Relaxed structures: BeHgGeSe4

In BeHgGeSe4, one Ge atom in 5 was replaced by B, Si or Ga. All runs used one cell of 35 atoms, in which the atoms and the lattice relaxed.

BeHgGeSe4 (I-4), relaxed in r2SCAN+rVV10:
{"group": "I-4", "cell": {"a": 5.672, "c": 10.349}, "sites": [["Be", "2d", 0, 0.5, 0.75], ["Ge", "2b", 0, 0, 0.5], ["Hg", "2a", 0, 0, 0], ["Se", "8g", 0.2237, 0.2325, 0.6461]]}

B substituting for Ge in BeHgGeSe4 (I-4), 1 in 5, relaxed in r2SCAN:
{"group": "I-4", "cell": {"a": 12.682, "c": 10.265}, "sites": [["B", "2b", 0, 0, 0.5], ["Be", "2d", 0, 0.5, 0.75], ["Be", "8g", 0.1023, 0.809, 0.2574], ["Ge", "8g", 0.0976, 0.2988, 0.0032], ["Hg", "2a", 0, 0, 0], ["Hg", "8g", 0.1008, 0.2935, 0.4856], ["Se", "8g", 0.0328, 0.122, 0.3702], ["Se", "8g", 0.0403, 0.6645, 0.1531], ["Se", "8g", 0.0509, 0.1643, 0.8521], ["Se", "8g", 0.0604, 0.6411, 0.6392], ["Se", "8g", 0.2391, 0.2535, 0.145]]}

B substituting for Ge in BeHgGeSe4 (I-4), 1 in 5, relaxed in PBEsol:
{"group": "I-4", "cell": {"a": 12.474, "c": 10.24}, "sites": [["B", "2b", 0, 0, 0.5], ["Be", "2c", 0, 0.5, 0.25], ["Be", "8g", 0.1026, 0.1907, 0.742], ["Ge", "8g", 0.0975, 0.7015, 0.9964], ["Hg", "2a", 0, 0, 0], ["Hg", "8g", 0.1012, 0.7064, 0.5119], ["Se", "8g", 0.0354, 0.8785, 0.6312], ["Se", "8g", 0.0414, 0.3384, 0.8438], ["Se", "8g", 0.0469, 0.8358, 0.151], ["Se", "8g", 0.0605, 0.3556, 0.3574], ["Se", "8g", 0.2389, 0.7507, 0.8507]]}

Si substituting for Ge in BeHgGeSe4 (I-4), 1 in 5, relaxed in r2SCAN:
{"group": "I-4", "cell": {"a": 12.766, "c": 10.374}, "sites": [["Be", "2d", 0, 0.5, 0.75], ["Be", "8g", 0.1013, 0.8018, 0.2511], ["Ge", "8g", 0.0993, 0.2997, 0.0009], ["Hg", "2a", 0, 0, 0], ["Hg", "8g", 0.1009, 0.2998, 0.4995], ["Se", "8g", 0.0382, 0.1342, 0.3608], ["Se", "8g", 0.0388, 0.66, 0.1468], ["Se", "8g", 0.057, 0.1626, 0.8546], ["Se", "8g", 0.062, 0.6411, 0.6439], ["Se", "8g", 0.2374, 0.2572, 0.1458], ["Si", "2b", 0, 0, 0.5]]}

Si substituting for Ge in BeHgGeSe4 (I-4), 1 in 5, relaxed in PBEsol:
{"group": "I-4", "cell": {"a": 12.596, "c": 10.313}, "sites": [["Be", "2c", 0, 0.5, 0.25], ["Be", "8g", 0.1015, 0.1981, 0.7489], ["Ge", "8g", 0.0993, 0.7003, 0.999], ["Hg", "2a", 0, 0, 0], ["Hg", "8g", 0.1009, 0.7002, 0.5005], ["Se", "8g", 0.0393, 0.3429, 0.8501], ["Se", "8g", 0.041, 0.8656, 0.6421], ["Se", "8g", 0.0538, 0.8376, 0.1484], ["Se", "8g", 0.0617, 0.3559, 0.3531], ["Se", "8g", 0.2378, 0.7459, 0.8512], ["Si", "2b", 0, 0, 0.5]]}

Si substituting for Ge in BeHgGeSe4 (I-4), 1 in 5, relaxed in HSE06:
{"group": "I-4", "cell": {"a": 12.754, "c": 10.386}, "sites": [["Be", "2d", 0, 0.5, 0.75], ["Be", "8g", 0.1012, 0.8018, 0.2511], ["Ge", "8g", 0.0993, 0.2998, 0.0008], ["Hg", "2a", 0, 0, 0], ["Hg", "8g", 0.1008, 0.2995, 0.4995], ["Se", "8g", 0.0376, 0.1346, 0.3612], ["Se", "8g", 0.0392, 0.6606, 0.1461], ["Se", "8g", 0.0577, 0.1622, 0.8552], ["Se", "8g", 0.0616, 0.6405, 0.6434], ["Se", "8g", 0.2378, 0.258, 0.1451], ["Si", "2b", 0, 0, 0.5]]}

Ga substituting for Ge in BeHgGeSe4 (I-4), 1 in 5, relaxed in r2SCAN:
{"group": "I-4", "cell": {"a": 12.752, "c": 10.447}, "sites": [["Be", "2c", 0, 0.5, 0.25], ["Be", "8g", 0.0978, 0.2022, 0.752], ["Ga", "2b", 0, 0, 0.5], ["Ge", "8g", 0.1002, 0.6994, 0.0005], ["Hg", "2a", 0, 0, 0], ["Hg", "8g", 0.098, 0.7045, 0.5029], ["Se", "8g", 0.0384, 0.3442, 0.8581], ["Se", "8g", 0.041, 0.861, 0.6484], ["Se", "8g", 0.0597, 0.8384, 0.1449], ["Se", "8g", 0.0618, 0.3577, 0.354], ["Se", "8g", 0.239, 0.7403, 0.8561]]}

Ga substituting for Ge in BeHgGeSe4 (I-4), 1 in 5, relaxed in PBEsol:
{"group": "I-4", "cell": {"a": 12.556, "c": 10.4}, "sites": [["Be", "2c", 0, 0.5, 0.25], ["Be", "8g", 0.0977, 0.2021, 0.752], ["Ga", "2b", 0, 0, 0.5], ["Ge", "8g", 0.1004, 0.6992, 0.0002], ["Hg", "2a", 0, 0, 0], ["Hg", "8g", 0.0981, 0.7045, 0.5029], ["Se", "8g", 0.0385, 0.3477, 0.8545], ["Se", "8g", 0.0446, 0.8617, 0.6519], ["Se", "8g", 0.0565, 0.8385, 0.1478], ["Se", "8g", 0.0614, 0.3543, 0.3508], ["Se", "8g", 0.2396, 0.7434, 0.8527]]}

Ga substituting for Ge in BeHgGeSe4 (I-4), 1 in 5, relaxed in r2SCAN+rVV10:
{"group": "I-4", "cell": {"a": 12.633, "c": 10.414}, "sites": [["Be", "2c", 0, 0.5, 0.25], ["Be", "8g", 0.0979, 0.2022, 0.752], ["Ga", "2b", 0, 0, 0.5], ["Ge", "8g", 0.1003, 0.6993, 0.0004], ["Hg", "2a", 0, 0, 0], ["Hg", "8g", 0.0981, 0.7047, 0.5027], ["Se", "8g", 0.0382, 0.3461, 0.8569], ["Se", "8g", 0.0428, 0.8617, 0.6499], ["Se", "8g", 0.0579, 0.838, 0.1459], ["Se", "8g", 0.062, 0.3558, 0.3528], ["Se", "8g", 0.2388, 0.7421, 0.8549]]}
